Relaxed point defects in Ag2GeTe2Se (Cmc21)

Each is one defect in a periodic cell, named by the atoms that it adds and removes. Nearby atoms may have rearranged, and its site needn't be the most stable one. Unless it was free, the lattice is the bulk crystal's, which may come from another functional.

One interstitial Zn atom (Ag16Ge8Se8Te16Zn, charge +2), loosely relaxed in HSE06:
49
Lattice="0 -7.4781 7.0229 0 -7.4781 -7.0229 13.1631 0 0" pbc="T T T"
Zn 3.006 -8.23 -5.656
Se 0 -10.06 -4.556
Se 6.569 -6.359 -4.621
Te 8.682 -9.751 -4.345
Te 11.014 -6.071 -4.32
Te 4.49 -9.853 -4.179
Te 2.204 -5.96 -4.216
Ge 6.629 -8.514 -3.576
Ge 13.089 -4.863 -3.619
Ag 11.142 -8.684 -3.479
Ag 8.548 -4.922 -3.529
Ag 4.786 -4.865 -3.39
Ag 1.918 -8.647 -3.306
Se 6.596 -8.572 -1.076
Se 13.096 -4.848 -1.106
Se 0.008 -12.323 -1.048
Te 2.06 -1.489 -0.953
Te 4.496 -12.65 -0.783
Te 8.709 -12.626 -0.81
Te 11.046 -8.902 -0.758
Te 8.724 -5.217 -0.81
Te 4.469 -5.175 -0.714
Te 11.017 -1.42 -0.733
Te 2.144 -8.95 -0.643
Ag 1.944 -6.263 -0.157
Ge 6.629 -13.857 -0.125
Ge 13.139 -10.109 -0.061
Ge 6.605 -6.367 -0.076
Ge 13.086 -2.661 -0.055
Ag 2.019 -13.69 -0.006
Ag 11.154 -13.732 -0.026
Ag 4.679 -10.027 0.014
Ag 8.579 -10.007 0.017
Ag 8.559 -2.602 -0.046
Ag 4.651 -2.542 0.032
Ag 11.171 -6.286 0.088
Se 6.66 -6.365 2.434
Se 0.026 -10.128 2.456
Te 2.106 -5.903 2.579
Te 4.509 -9.783 2.737
Te 8.744 -9.765 2.739
Te 11.071 -6.056 2.807
Ag 2.074 -8.545 3.194
Ge 6.629 -8.574 3.416
Ag 4.588 -5.218 3.523
Ag 8.628 -4.879 3.486
Ge 0.002 -4.817 3.457
Ag 11.224 -8.708 3.566
Se 6.599 -8.587 5.937

One interstitial Zn atom (Ag16Ge8Se8Te16Zn), loosely relaxed in HSE06:
49
Lattice="0 -7.4781 7.0229 0 -7.4781 -7.0229 13.1631 0 0" pbc="T T T"
Se 6.552 -5.817 -4.914
Te 8.52 -9.364 -4.418
Te 2.047 -6.142 -4.366
Te 4.615 -9.523 -4.329
Te 11.081 -6.23 -4.308
Ag 2.07 -8.837 -3.61
Ge 13.13 -4.905 -3.643
Ag 11.081 -8.947 -3.539
Ag 4.395 -5.065 -3.462
Ag 8.73 -5.075 -3.529
Ge 6.534 -8.092 -3.178
Te 8.717 -12.644 -1.07
Se 13.113 -12.396 -1.095
Se 0 -4.906 -1.114
Te 4.367 -12.636 -0.997
Se 6.585 -1.065 -0.978
Te 2.045 -8.958 -0.856
Te 11.055 -8.941 -0.801
Te 8.627 -5.439 -0.813
Te 2.141 -1.558 -0.781
Te 10.981 -1.561 -0.761
Te 4.504 -5.388 -0.745
Se 6.561 -8.952 -0.628
Ge 6.55 -13.689 -0.245
Ag 1.981 -13.84 -0.094
Ge 13.135 -10.189 -0.108
Ge 13.145 -2.706 -0.113
Ag 11.066 -13.828 -0.048
Ag 1.958 -6.339 0.003
Ag 11.193 -6.299 -0.009
Ag 8.517 -2.838 0.029
Ag 4.648 -2.743 0.039
Ge 6.564 -6.661 0.053
Ag 4.274 -10.168 0.176
Ag 8.831 -10.218 0.165
Zn 6.544 -10.894 1.443
Se 13.137 -10.163 2.401
Se 13.16 -2.686 2.413
Se 6.638 -6.329 2.515
Te 2.153 -6.011 2.712
Te 11.012 -6.031 2.708
Te 8.68 -9.777 2.935
Te 4.452 -9.772 2.955
Ag 8.635 -4.518 3.233
Ag 4.664 -4.685 3.325
Ge 13.161 -4.887 3.39
Ag 1.774 -8.582 3.566
Ag 11.328 -8.607 3.582
Ge 6.571 -8.478 3.607
